Relaxed crystal structures

Na2BeF4 (Fddd), relaxed in r2SCAN:
{"group": "Fddd", "origin": 2, "cell": {"a": 5.876, "b": 11.894, "c": 9.44}, "sites": [["Be", "8a", 0.125, 0.125, 0.125], ["Na", "16g", 0.125, 0.125, 0.4389], ["F", "32h", 0.971, 0.0547, 0.2251]]}

Na2MgF4 (Fd-3m), relaxed in r2SCAN:
{"group": "Fd-3m", "origin": 2, "cell": {"a": 8.958}, "sites": [["Mg", "8a", 0.125, 0.125, 0.125], ["Na", "16d", 0.5, 0.5, 0.5], ["F", "32e", 0.2466, 0.2466, 0.2466]]}

MgF2 (Fd-3m), relaxed in r2SCAN:
{"group": "Fd-3m", "origin": 2, "cell": {"a": 8.598}, "sites": [["Mg", "8a", 0.125, 0.125, 0.125], ["F", "16c", 0, 0, 0]]}

Na2MgF4 (P21/c), relaxed in r2SCAN:
{"group": "P2_1/c", "cell": {"a": 6.364, "b": 5.372, "c": 5.491, "beta": 113.99}, "sites": [["Mg", "2a", 0, 0, 0], ["Na", "4e", 0.3037, -0.0076, 0.6962], ["F", "4e", 0.0605, 0.1991, 0.3269], ["F", "4e", 0.3269, 0.9164, 0.1244]]}
